Relaxed crystal structures

CsGaP (C2/m), relaxed in r2SCAN:
{"group": "C2/m", "cell": {"a": 10.642, "b": 4.076, "c": 8.28, "beta": 98.71}, "sites": [["Cs", "4i", 0.6183, 0, 0.3363], ["Ga", "4i", 0.1202, 0, 0.9652], ["P", "4i", 0.3153, 0, 0.1712]]}

CsGaP (Immm), relaxed in HSEsol:
{"group": "Immm", "cell": {"a": 3.801, "b": 9.555, "c": 10.554}, "sites": [["Cs", "4i", 0, 0, 0.1929], ["Ga", "4g", 0, 0.37, 0], ["P", "4h", 0, 0.2633, 0.5]]}

CsGaP (C2/m), relaxed in HSEsol:
{"group": "C2/m", "cell": {"a": 10.51, "b": 4.03, "c": 8.127, "beta": 98.83}, "sites": [["Cs", "4i", 0.6183, 0, 0.3351], ["Ga", "4i", 0.1199, 0, 0.9645], ["P", "4i", 0.3155, 0, 0.1739]]}

Sc2GaTe (C2/m), relaxed in r2SCAN:
{"group": "C2/m", "cell": {"a": 13.361, "b": 4.017, "c": 9.552, "beta": 131}, "sites": [["Sc", "4i", 0.6472, 0, 0.2299], ["Sc", "4i", 0.3645, 0, 0.1791], ["Ga", "4i", 0.0704, 0, 0.9521], ["Te", "4i", 0.6466, 0, 0.5331]]}
